Relaxed structures from a DFT study of an adlayer of N(CH3)2 on Si-terminated PtSi(011) (axes b < a < c)

They can include metastable forms and reference structures, such as a clean host or a free molecule. Learned potentials proposed many of the starting structures, and made any amorphous part.

A slab (C8H24N4Pt48Si48), relaxed in rev-vdW-DF2 with the first 48 atoms held:
132
Lattice="13.2958 0 0 -5.9615 11.8844 0 0 0 25" pbc="T T F"
Si 6.135 1.099 6
Si 12.101 1.52 6
Si 1.321 4.07 6
Si 7.286 4.491 6
Si -3.494 7.041 6
Si 2.472 7.462 6
Si 4.988 10.012 6
Si -2.342 10.433 6
Pt 3.877 0.831 6.859
Pt 8.06 2.352 6.859
Pt -0.938 3.802 6.859
Pt 3.245 5.323 6.859
Pt 7.544 6.773 6.859
Pt -1.569 8.294 6.859
Pt 2.729 9.744 6.859
Pt 6.912 11.265 6.859
Pt 10.164 0.376 7.21
Pt 1.167 1.826 7.21
Pt 5.35 3.347 7.21
Pt 9.648 4.797 7.21
Pt 0.535 6.318 7.21
Pt 4.834 7.768 7.21
Pt -4.279 9.289 7.21
Pt 0.019 10.739 7.21
Si 7.906 0.108 8.069
Si 10.422 2.658 8.069
Si 3.091 3.079 8.069
Si 5.607 5.629 8.069
Si -1.723 6.051 8.069
Si 0.793 8.601 8.069
Si 6.758 9.022 8.069
Si -4.021 11.572 8.069
Si 4.608 0.151 9.099
Si 7.124 2.701 9.099
Si -0.206 3.122 9.099
Si 2.31 5.672 9.099
Si 8.275 6.093 9.099
Si -2.505 8.643 9.099
Si 3.461 9.065 9.099
Si 5.977 11.615 9.099
Pt 0.567 0.984 9.958
Pt 4.866 2.433 9.958
Pt 9.049 3.955 9.958
Pt 0.051 5.405 9.958
Pt 4.234 6.926 9.958
Pt 8.533 8.376 9.958
Pt -0.58 9.897 9.958
Pt 3.719 11.347 9.958
Pt 6.947 0.469 10.273
Pt 11.186 1.962 10.28
Pt 2.126 3.447 10.28
Pt 6.358 4.936 10.255
Pt -2.681 6.413 10.257
Pt 1.541 7.901 10.258
Pt 5.798 9.379 10.254
Pt -3.263 10.879 10.278
Si 2.858 1.301 11.066
Si 8.937 1.653 11.06
Si -1.965 4.278 11.125
Si 4.13 4.615 11.119
Si 6.512 7.239 11.117
Si -0.692 7.581 11.12
Si 1.686 10.205 11.101
Si 7.794 10.543 11.105
Si -0.47 1.214 12.29
Si 5.535 1.63 12.281
Si 8.042 4.205 12.291
Si 0.71 4.586 12.283
Si 3.228 7.139 12.277
Si 9.185 7.601 12.301
Si -1.58 10.126 12.295
Si 4.366 10.539 12.285
Pt 1.52 2.372 13.047
Pt 0.909 6.894 13.025
Pt 5.191 8.362 13.038
Pt 10.492 0.953 13.059
Pt 7.839 1.911 13.15
Pt 5.715 3.935 13.052
Pt 10.019 5.399 13.052
Pt -3.93 9.914 13.107
Pt 0.408 11.323 13.11
Pt 3.594 0.438 13.153
Pt -1.256 3.394 13.225
Pt 3.017 4.842 13.213
Pt 7.233 6.362 13.206
Pt -1.814 7.845 13.199
Pt 2.411 9.319 13.169
Pt 6.672 10.807 13.174
Si 1.33 0.181 14.149
Si -0.995 5.694 14.136
Si 4.95 6.101 14.143
Si 7.458 8.649 14.139
Si 0.135 9.048 14.145
Si 2.651 11.657 14.143
Si 3.772 2.697 14.156
Si 9.774 3.106 14.151
H 7.452 2.636 15.725
H 10.909 0.173 15.754
H 4.489 0.471 15.773
H 0.603 2.382 15.783
N 9.468 3.248 15.846
N 2.917 11.505 15.843
N 1.078 0.331 15.851
N 3.993 2.52 15.86
H -4.383 10.202 16.233
H 0.922 10.952 16.243
H -1.862 3.86 16.306
H 3.473 4.521 16.282
C 8.143 3.119 16.431
C 4.471 1.303 16.493
C 0.608 1.546 16.496
C 4.225 11.634 16.465
H 7.721 4.111 16.695
C 1.898 10.998 16.747
C -4.815 11.072 16.747
C 3.936 3.653 16.77
C 10.435 3.83 16.762
H 4.605 10.649 16.804
H -0.418 1.417 16.893
H 5.495 1.435 16.894
H 4.943 3.949 17.122
H 10.155 4.862 17.051
H 2.147 9.985 17.116
H 7.48 10.791 17.128
H 10.126 0.418 17.345
H 3.81 1.021 17.335
H 1.269 1.812 17.342
H 8.19 2.507 17.351
H -4.173 11.312 17.615
H 1.803 11.668 17.622
H 10.494 3.22 17.683
H 3.328 3.392 17.657

A slab (C8H24N4Pt48Si48), relaxed in rev-vdW-DF2 with the first 48 atoms held:
132
Lattice="13.2958 0 0 -5.9615 11.8844 0 0 0 25" pbc="T T F"
Si 6.135 1.099 6
Si 12.101 1.52 6
Si 1.321 4.07 6
Si 7.286 4.491 6
Si -3.494 7.041 6
Si 2.472 7.462 6
Si 4.988 10.012 6
Si -2.342 10.433 6
Pt 3.877 0.831 6.859
Pt 8.06 2.352 6.859
Pt -0.938 3.802 6.859
Pt 3.245 5.323 6.859
Pt 7.544 6.773 6.859
Pt -1.569 8.294 6.859
Pt 2.729 9.744 6.859
Pt 6.912 11.265 6.859
Pt 10.164 0.376 7.21
Pt 1.167 1.826 7.21
Pt 5.35 3.347 7.21
Pt 9.648 4.797 7.21
Pt 0.535 6.318 7.21
Pt 4.834 7.768 7.21
Pt -4.279 9.289 7.21
Pt 0.019 10.739 7.21
Si 7.906 0.108 8.069
Si 10.422 2.658 8.069
Si 3.091 3.079 8.069
Si 5.607 5.629 8.069
Si -1.723 6.051 8.069
Si 0.793 8.601 8.069
Si 6.758 9.022 8.069
Si -4.021 11.572 8.069
Si 4.608 0.151 9.099
Si 7.124 2.701 9.099
Si -0.206 3.122 9.099
Si 2.31 5.672 9.099
Si 8.275 6.093 9.099
Si -2.505 8.643 9.099
Si 3.461 9.065 9.099
Si 5.977 11.615 9.099
Pt 0.567 0.984 9.958
Pt 4.866 2.433 9.958
Pt 9.049 3.955 9.958
Pt 0.051 5.405 9.958
Pt 4.234 6.926 9.958
Pt 8.533 8.376 9.958
Pt -0.58 9.897 9.958
Pt 3.719 11.347 9.958
Pt 6.946 0.474 10.256
Pt 11.166 1.964 10.255
Pt 2.124 3.437 10.255
Pt 6.365 4.933 10.269
Pt -2.685 6.42 10.275
Pt 1.55 7.909 10.277
Pt 5.792 9.378 10.259
Pt -3.267 10.875 10.271
Si 2.861 1.298 11.107
Si 8.933 1.644 11.117
Si -1.985 4.27 11.101
Si 4.125 4.602 11.1
Si 6.526 7.239 11.107
Si -0.697 7.599 11.066
Si 1.696 10.225 11.121
Si 7.793 10.542 11.094
Si -0.461 1.204 12.276
Si 5.518 1.679 12.301
Si 8.044 4.21 12.299
Si 0.698 4.596 12.282
Si 3.183 7.157 12.281
Si 9.186 7.608 12.292
Si -1.607 10.166 12.289
Si 4.359 10.544 12.273
Pt 10.524 0.97 13.033
Pt 1.514 2.392 13.032
Pt 0.852 6.901 13.05
Pt 5.167 8.327 13.019
Pt 5.703 3.986 13.109
Pt 10.037 5.401 13.105
Pt -3.932 9.914 13.122
Pt 0.38 11.352 13.05
Pt 3.586 0.449 13.216
Pt 7.813 1.919 13.195
Pt -1.26 3.388 13.171
Pt 3 4.86 13.168
Pt 7.268 6.386 13.206
Pt -1.801 7.884 13.152
Pt 2.4 9.339 13.219
Pt 6.667 10.786 13.157
Si 1.309 0.186 14.14
Si 3.802 2.721 14.15
Si 9.759 3.129 14.146
Si -1.02 5.734 14.141
Si 4.985 6.135 14.135
Si 7.46 8.648 14.148
Si 2.659 11.644 14.124
Si 0.139 9.059 14.154
H 0.358 2.361 15.691
H 1.3 6.07 15.738
H 3.893 8.223 15.724
N 0.977 0.351 15.825
N -0.745 5.568 15.838
N 4.686 6.274 15.828
H -2.135 8.503 15.78
N -0.138 9.186 15.855
H 5.386 4.323 16.216
H 10.537 5.091 16.244
H -4.457 10.239 16.244
H 1.811 9.874 16.285
C 0.431 1.553 16.433
C 0.559 5.712 16.467
C 4.204 7.482 16.474
C -1.446 9.014 16.468
H -1.892 9.992 16.737
C -4.877 11.119 16.749
H -0.58 1.364 16.844
C -1.783 5.12 16.751
C 4.993 5.197 16.754
C 0.821 9.806 16.756
H 0.913 4.746 16.879
H 0.506 10.826 17.049
H 3.339 7.254 17.126
H 4.994 7.94 17.102
H -1.568 4.111 17.151
H 7.43 10.844 17.163
H 1.082 1.897 17.26
H 4.09 4.886 17.314
H 0.506 6.441 17.298
H -1.358 8.41 17.39
H 5.757 5.521 17.485
H -1.862 5.817 17.606
H -4.212 11.384 17.593
H 0.917 9.199 17.675

A slab (C8H24N4Pt48Si48), relaxed in rev-vdW-DF2 with the first 48 atoms held:
132
Lattice="13.2958 0 0 -5.9615 11.8844 0 0 0 25" pbc="T T F"
Si 6.135 1.099 6
Si 12.101 1.52 6
Si 1.321 4.07 6
Si 7.286 4.491 6
Si -3.494 7.041 6
Si 2.472 7.462 6
Si 4.988 10.012 6
Si -2.342 10.433 6
Pt 3.877 0.831 6.859
Pt 8.06 2.352 6.859
Pt -0.938 3.802 6.859
Pt 3.245 5.323 6.859
Pt 7.544 6.773 6.859
Pt -1.569 8.294 6.859
Pt 2.729 9.744 6.859
Pt 6.912 11.265 6.859
Pt 10.164 0.376 7.21
Pt 1.167 1.826 7.21
Pt 5.35 3.347 7.21
Pt 9.648 4.797 7.21
Pt 0.535 6.318 7.21
Pt 4.834 7.768 7.21
Pt -4.279 9.289 7.21
Pt 0.019 10.739 7.21
Si 7.906 0.108 8.069
Si 10.422 2.658 8.069
Si 3.091 3.079 8.069
Si 5.607 5.629 8.069
Si -1.723 6.051 8.069
Si 0.793 8.601 8.069
Si 6.758 9.022 8.069
Si -4.021 11.572 8.069
Si 4.608 0.151 9.099
Si 7.124 2.701 9.099
Si -0.206 3.122 9.099
Si 2.31 5.672 9.099
Si 8.275 6.093 9.099
Si -2.505 8.643 9.099
Si 3.461 9.065 9.099
Si 5.977 11.615 9.099
Pt 0.567 0.984 9.958
Pt 4.866 2.433 9.958
Pt 9.049 3.955 9.958
Pt 0.051 5.405 9.958
Pt 4.234 6.926 9.958
Pt 8.533 8.376 9.958
Pt -0.58 9.897 9.958
Pt 3.719 11.347 9.958
Pt 6.356 4.929 10.245
Pt 6.949 0.466 10.275
Pt 11.19 1.962 10.278
Pt 2.128 3.445 10.269
Pt -2.676 6.41 10.254
Pt 1.548 7.902 10.253
Pt 5.796 9.385 10.271
Pt -3.264 10.876 10.267
Si 2.837 1.298 11.098
Si 8.942 1.649 11.061
Si -1.961 4.274 11.119
Si 4.125 4.615 11.109
Si 6.504 7.234 11.094
Si -0.681 7.578 11.114
Si 1.696 10.2 11.105
Si 7.787 10.568 11.109
Si -0.437 1.223 12.287
Si 5.529 1.603 12.288
Si 8.053 4.192 12.285
Si 0.721 4.591 12.288
Si 3.266 7.144 12.294
Si 9.203 7.569 12.29
Si -1.563 10.117 12.287
Si 4.397 10.522 12.292
Pt 10.503 0.944 13.047
Pt 5.722 3.908 13.021
Pt 0.934 6.896 13.025
Pt -3.921 9.875 13.029
Pt 1.535 2.405 13.073
Pt 10.025 5.388 13.051
Pt 5.237 8.351 13.123
Pt 0.42 11.313 13.106
Pt 3.571 0.41 13.177
Pt 7.846 1.903 13.152
Pt -1.245 3.391 13.213
Pt 3.033 4.848 13.213
Pt 7.239 6.357 13.167
Pt -1.794 7.822 13.195
Pt 2.443 9.32 13.177
Pt 6.687 10.841 13.206
Si 3.779 2.697 14.144
Si 9.79 3.098 14.141
Si -0.984 5.68 14.146
Si 4.97 6.067 14.115
Si 7.493 8.706 14.136
Si 0.156 9.035 14.132
Si 2.67 11.657 14.147
Si 1.289 0.17 14.176
H 5.161 0.792 15.729
H 7.423 2.992 15.707
H -3.453 8.719 15.729
H 10.885 0.292 15.788
N 4.009 2.553 15.845
N 9.514 3.238 15.84
N 7.749 8.496 15.827
N 2.919 11.523 15.85
H 2.914 4.309 16.247
H 5.694 8.221 16.21
H 0.953 10.859 16.232
H -1.736 3.465 16.301
C 8.187 3.323 16.426
C 4.717 1.456 16.483
C -4.24 8.505 16.464
C 4.208 11.731 16.492
H 7.942 4.363 16.727
C 6.659 8.184 16.736
C 1.915 10.98 16.749
C 3.503 3.547 16.777
C 10.573 3.644 16.75
H 9.272 7.525 16.932
H 4.629 10.774 16.856
H 10.503 4.718 17.014
H 4.033 0.853 17.112
H 5.528 1.841 17.131
H 2.219 9.994 17.149
H 6.777 7.175 17.176
H 8.124 2.68 17.325
H 4.331 4.057 17.307
H -4.199 9.28 17.253
H 10.058 0.525 17.358
H 2.852 3.07 17.534
H 6.63 8.918 17.563
H 1.764 11.665 17.604
H 10.507 3.058 17.685

A slab (C8H24N4Pt48Si48), relaxed in rev-vdW-DF2 with the first 48 atoms held:
132
Lattice="13.2958 0 0 -5.9615 11.8844 0 0 0 25" pbc="T T F"
Si 6.135 1.099 6
Si 12.101 1.52 6
Si 1.321 4.07 6
Si 7.286 4.491 6
Si -3.494 7.041 6
Si 2.472 7.462 6
Si 4.988 10.012 6
Si -2.342 10.433 6
Pt 3.877 0.831 6.859
Pt 8.06 2.352 6.859
Pt -0.938 3.802 6.859
Pt 3.245 5.323 6.859
Pt 7.544 6.773 6.859
Pt -1.569 8.294 6.859
Pt 2.729 9.744 6.859
Pt 6.912 11.265 6.859
Pt 10.164 0.376 7.21
Pt 1.167 1.826 7.21
Pt 5.35 3.347 7.21
Pt 9.648 4.797 7.21
Pt 0.535 6.318 7.21
Pt 4.834 7.768 7.21
Pt -4.279 9.289 7.21
Pt 0.019 10.739 7.21
Si 7.906 0.108 8.069
Si 10.422 2.658 8.069
Si 3.091 3.079 8.069
Si 5.607 5.629 8.069
Si -1.723 6.051 8.069
Si 0.793 8.601 8.069
Si 6.758 9.022 8.069
Si -4.021 11.572 8.069
Si 4.608 0.151 9.099
Si 7.124 2.701 9.099
Si -0.206 3.122 9.099
Si 2.31 5.672 9.099
Si 8.275 6.093 9.099
Si -2.505 8.643 9.099
Si 3.461 9.065 9.099
Si 5.977 11.615 9.099
Pt 0.567 0.984 9.958
Pt 4.866 2.433 9.958
Pt 9.049 3.955 9.958
Pt 0.051 5.405 9.958
Pt 4.234 6.926 9.958
Pt 8.533 8.376 9.958
Pt -0.58 9.897 9.958
Pt 3.719 11.347 9.958
Pt 6.942 0.477 10.269
Pt 11.17 1.959 10.255
Pt 2.131 3.435 10.255
Pt 6.369 4.933 10.269
Pt -2.687 6.419 10.269
Pt 1.541 7.902 10.255
Pt 5.798 9.377 10.255
Pt -3.26 10.875 10.269
Si 2.866 1.295 11.107
Si 8.927 1.657 11.107
Si -1.982 4.271 11.097
Si 4.132 4.6 11.097
Si 6.533 7.237 11.107
Si -0.701 7.599 11.107
Si 1.685 10.213 11.097
Si 7.8 10.542 11.097
Si -0.46 1.205 12.274
Si 5.545 1.67 12.298
Si 8.062 4.22 12.298
Si 0.71 4.586 12.275
Si 3.207 7.147 12.275
Si 9.212 7.612 12.298
Si -1.567 10.162 12.298
Si 4.377 10.528 12.274
Pt 10.503 0.947 13.022
Pt 1.526 2.385 13.023
Pt 0.874 6.889 13.022
Pt 5.193 8.327 13.022
Pt 5.718 3.98 13.109
Pt 10.049 5.409 13.109
Pt -3.911 9.922 13.109
Pt 0.42 11.351 13.109
Pt 3.617 0.448 13.206
Pt 7.834 1.949 13.206
Pt -1.258 3.384 13.166
Pt 3.016 4.849 13.166
Pt 7.285 6.391 13.206
Pt -1.795 7.891 13.206
Pt 2.409 9.326 13.166
Pt 6.683 10.792 13.166
Si 1.334 0.188 14.131
Si -1.004 5.733 14.132
Si 5.001 6.13 14.131
Si 2.664 11.675 14.131
Si 3.818 2.712 14.153
Si 9.768 3.143 14.153
Si 7.485 8.655 14.153
Si 0.139 9.086 14.153
H 0.255 2.305 15.701
H 1.373 5.718 15.701
H 3.923 8.248 15.701
H 5.04 11.66 15.701
N 1.017 0.342 15.82
N -0.723 5.52 15.82
N 4.684 6.285 15.82
N 2.943 11.462 15.82
H 5.353 4.326 16.225
H 10.521 5.241 16.226
H -4.274 10.268 16.225
H 0.893 11.184 16.225
C 0.542 1.559 16.456
C 0.577 5.641 16.456
C 4.212 7.502 16.456
C 4.244 11.585 16.456
C 4.969 5.209 16.755
C -1.813 5.29 16.755
C -4.661 11.15 16.755
C 1.854 11.234 16.755
H 10.25 0.604 17.095
H -0.338 1.346 17.091
H 1.329 2.003 17.098
H 0.781 4.758 17.092
H 0.622 6.543 17.097
H 3.334 7.29 17.095
H 5.001 7.947 17.095
H 4.447 10.704 17.094
H -1.669 4.341 17.307
H 4.058 4.915 17.311
H 1.999 10.287 17.309
H 7.723 10.854 17.308
H 7.758 0.173 17.491
H 5.733 5.526 17.49
H -1.869 6.112 17.493
H -3.9 11.468 17.492

A slab (C10H30N5Pt48Si48), relaxed in rev-vdW-DF2 with the first 48 atoms held:
141
Lattice="13.2958 0 0 -5.9615 11.8844 0 0 0 25" pbc="T T F"
Si 6.135 1.099 6
Si 12.101 1.52 6
Si 1.321 4.07 6
Si 7.286 4.491 6
Si -3.494 7.041 6
Si 2.472 7.462 6
Si 4.988 10.012 6
Si -2.342 10.433 6
Pt 3.877 0.831 6.859
Pt 8.06 2.352 6.859
Pt -0.938 3.802 6.859
Pt 3.245 5.323 6.859
Pt 7.544 6.773 6.859
Pt -1.569 8.294 6.859
Pt 2.729 9.744 6.859
Pt 6.912 11.265 6.859
Pt 10.164 0.376 7.21
Pt 1.167 1.826 7.21
Pt 5.35 3.347 7.21
Pt 9.648 4.797 7.21
Pt 0.535 6.318 7.21
Pt 4.834 7.768 7.21
Pt -4.279 9.289 7.21
Pt 0.019 10.739 7.21
Si 7.906 0.108 8.069
Si 10.422 2.658 8.069
Si 3.091 3.079 8.069
Si 5.607 5.629 8.069
Si -1.723 6.051 8.069
Si 0.793 8.601 8.069
Si 6.758 9.022 8.069
Si -4.021 11.572 8.069
Si 4.608 0.151 9.099
Si 7.124 2.701 9.099
Si -0.206 3.122 9.099
Si 2.31 5.672 9.099
Si 8.275 6.093 9.099
Si -2.505 8.643 9.099
Si 3.461 9.065 9.099
Si 5.977 11.615 9.099
Pt 0.567 0.984 9.958
Pt 4.866 2.433 9.958
Pt 9.049 3.955 9.958
Pt 0.051 5.405 9.958
Pt 4.234 6.926 9.958
Pt 8.533 8.376 9.958
Pt -0.58 9.897 9.958
Pt 3.719 11.347 9.958
Pt 6.356 4.927 10.245
Pt 6.947 0.466 10.279
Pt 11.187 1.96 10.28
Pt 2.126 3.447 10.273
Pt -2.681 6.413 10.255
Pt 1.545 7.9 10.257
Pt 5.793 9.385 10.264
Pt -3.265 10.874 10.29
Si 2.859 1.3 11.068
Si 8.941 1.646 11.062
Si -1.963 4.277 11.12
Si 4.126 4.614 11.111
Si 6.503 7.238 11.081
Si -0.685 7.577 11.12
Si 1.69 10.201 11.107
Si 7.786 10.561 11.093
Si -0.46 1.208 12.292
Si 5.533 1.605 12.283
Si 8.057 4.183 12.28
Si 0.71 4.588 12.283
Si 3.249 7.135 12.287
Si 9.199 7.588 12.304
Si -1.572 10.114 12.294
Si 4.387 10.522 12.291
Pt 1.526 2.377 13.035
Pt 5.721 3.907 13.026
Pt 0.924 6.89 13.026
Pt 10.496 0.944 13.059
Pt 10.023 5.391 13.056
Pt 7.237 6.343 13.138
Pt 5.221 8.34 13.102
Pt -3.937 9.884 13.114
Pt 0.419 11.307 13.115
Pt 3.59 0.413 13.151
Pt 7.842 1.903 13.155
Pt -1.254 3.388 13.217
Pt 3.024 4.831 13.212
Pt -1.799 7.833 13.206
Pt 2.437 9.313 13.176
Pt 6.685 10.819 13.18
Si 4.969 6.065 14.089
Si 7.466 8.676 14.132
Si 0.154 9.037 14.146
Si 1.338 0.185 14.154
Si 3.765 2.68 14.151
Si 9.783 3.1 14.151
Si -0.988 5.682 14.152
Si 2.665 11.652 14.15
H 0.205 2.287 15.698
H 7.437 2.798 15.712
H -3.571 8.008 15.739
H 10.903 0.222 15.77
H 4.6 0.501 15.781
N 9.492 3.248 15.849
N 7.644 8.347 15.824
N 1.105 0.389 15.852
N 4.005 2.522 15.856
N 2.922 11.514 15.854
H 5.588 8.6 16.207
H 0.945 10.891 16.243
H -1.804 3.74 16.299
H 3.361 4.484 16.283
H -3.91 10.451 16.302
C 8.167 3.18 16.441
C 8.867 7.804 16.395
C 4.615 1.355 16.473
C 0.5 1.558 16.465
H 8.797 6.707 16.532
C 4.21 11.719 16.494
C 3.931 3.668 16.748
C 6.478 8.149 16.668
H 5.667 1.547 16.76
C 10.502 3.733 16.774
H 7.823 4.18 16.776
H 6.266 7.073 16.836
C 1.911 10.992 16.758
C -4.484 11.242 16.803
H 4.601 10.771 16.914
H 4.937 4.056 17.011
H -0.397 1.276 17.05
H 10.28 4.761 17.12
H 1.215 2.052 17.151
H 2.197 10.001 17.159
H 10.078 0.562 17.323
H 8.171 2.507 17.32
H -5.372 10.784 17.278
H 4.061 1.075 17.388
H 9.063 8.261 17.383
H -3.854 11.676 17.602
H 1.775 11.681 17.613
H 10.549 3.077 17.664
H 3.422 3.381 17.686
H 6.643 8.621 17.655

A slab (C10H30N5Pt48Si48), relaxed in rev-vdW-DF2 with the first 48 atoms held:
141
Lattice="13.2958 0 0 -5.9615 11.8844 0 0 0 25" pbc="T T F"
Si 6.135 1.099 6
Si 12.101 1.52 6
Si 1.321 4.07 6
Si 7.286 4.491 6
Si -3.494 7.041 6
Si 2.472 7.462 6
Si 4.988 10.012 6
Si -2.342 10.433 6
Pt 3.877 0.831 6.859
Pt 8.06 2.352 6.859
Pt -0.938 3.802 6.859
Pt 3.245 5.323 6.859
Pt 7.544 6.773 6.859
Pt -1.569 8.294 6.859
Pt 2.729 9.744 6.859
Pt 6.912 11.265 6.859
Pt 10.164 0.376 7.21
Pt 1.167 1.826 7.21
Pt 5.35 3.347 7.21
Pt 9.648 4.797 7.21
Pt 0.535 6.318 7.21
Pt 4.834 7.768 7.21
Pt -4.279 9.289 7.21
Pt 0.019 10.739 7.21
Si 7.906 0.108 8.069
Si 10.422 2.658 8.069
Si 3.091 3.079 8.069
Si 5.607 5.629 8.069
Si -1.723 6.051 8.069
Si 0.793 8.601 8.069
Si 6.758 9.022 8.069
Si -4.021 11.572 8.069
Si 4.608 0.151 9.099
Si 7.124 2.701 9.099
Si -0.206 3.122 9.099
Si 2.31 5.672 9.099
Si 8.275 6.093 9.099
Si -2.505 8.643 9.099
Si 3.461 9.065 9.099
Si 5.977 11.615 9.099
Pt 0.567 0.984 9.958
Pt 4.866 2.433 9.958
Pt 9.049 3.955 9.958
Pt 0.051 5.405 9.958
Pt 4.234 6.926 9.958
Pt 8.533 8.376 9.958
Pt -0.58 9.897 9.958
Pt 3.719 11.347 9.958
Pt 6.942 0.47 10.269
Pt 11.178 1.954 10.275
Pt 2.129 3.443 10.279
Pt 6.362 4.933 10.253
Pt -2.688 6.417 10.267
Pt 1.545 7.898 10.255
Pt 5.799 9.379 10.251
Pt -3.262 10.875 10.276
Si 2.859 1.297 11.068
Si 8.934 1.648 11.085
Si -1.957 4.268 11.082
Si 4.133 4.613 11.117
Si 6.515 7.238 11.111
Si -0.693 7.588 11.105
Si 1.686 10.209 11.091
Si 7.796 10.541 11.101
Si -0.458 1.198 12.289
Si 5.554 1.626 12.285
Si 8.052 4.183 12.302
Si 0.718 4.571 12.288
Si 3.231 7.131 12.272
Si 9.195 7.589 12.291
Si -1.565 10.124 12.291
Si 4.37 10.55 12.292
Pt 5.72 3.938 13.049
Pt 0.89 6.87 13.015
Pt 5.197 8.361 13.028
Pt 3.61 0.429 13.15
Pt 10.503 0.959 13.09
Pt 1.533 2.361 13.061
Pt 10.029 5.375 13.059
Pt 2.414 9.301 13.142
Pt -3.917 9.895 13.095
Pt 0.415 11.312 13.121
Pt 7.842 1.901 13.175
Pt -1.236 3.388 13.169
Pt 3.02 4.843 13.214
Pt 7.246 6.359 13.195
Pt -1.802 7.851 13.196
Pt 6.685 10.798 13.176
Si 1.351 0.159 14.142
Si 9.808 3.148 14.147
Si -1.027 5.7 14.125
Si 4.958 6.109 14.133
Si 7.467 8.639 14.144
Si 0.146 9.039 14.134
Si 2.665 11.643 14.146
Si 3.782 2.696 14.151
H 1.121 4.75 15.733
H 7.955 4.716 15.652
H 5.045 11.238 15.682
H 4.489 0.481 15.791
H 0.41 2.247 15.815
N 9.513 3.306 15.841
N -0.814 5.574 15.833
N 2.942 11.341 15.832
N 1.132 0.269 15.851
N 4.004 2.533 15.86
H -2.733 6.352 16.22
H -4.18 10.174 16.177
H 10.981 1.874 16.296
H 3.557 4.554 16.271
C 4.234 10.905 16.347
H 0.884 11.329 16.277
C 8.412 4.064 16.409
H 4.289 9.801 16.426
C 4.551 1.337 16.479
C 0.667 1.461 16.539
C 0.457 5.246 16.455
C -1.784 6.163 16.742
C -4.607 11.02 16.733
C 1.837 11.008 16.718
H 5.615 1.481 16.757
C 10.207 2.467 16.8
H 7.625 3.39 16.805
C 4.014 3.68 16.753
H 0.975 6.154 16.827
H 1.778 9.918 16.91
H -0.227 1.234 17.149
H 5.044 3.955 17.057
H 1.45 1.855 17.216
H 8.768 4.699 17.242
H -1.418 7.127 17.15
H 7.746 10.686 17.209
H 9.508 1.77 17.301
H 0.3 4.566 17.313
H 3.989 1.091 17.399
H 4.403 11.333 17.352
H -3.898 11.296 17.537
H 10.694 3.088 17.577
H -1.977 5.482 17.591
H 3.44 3.449 17.67
H 1.965 11.52 17.69
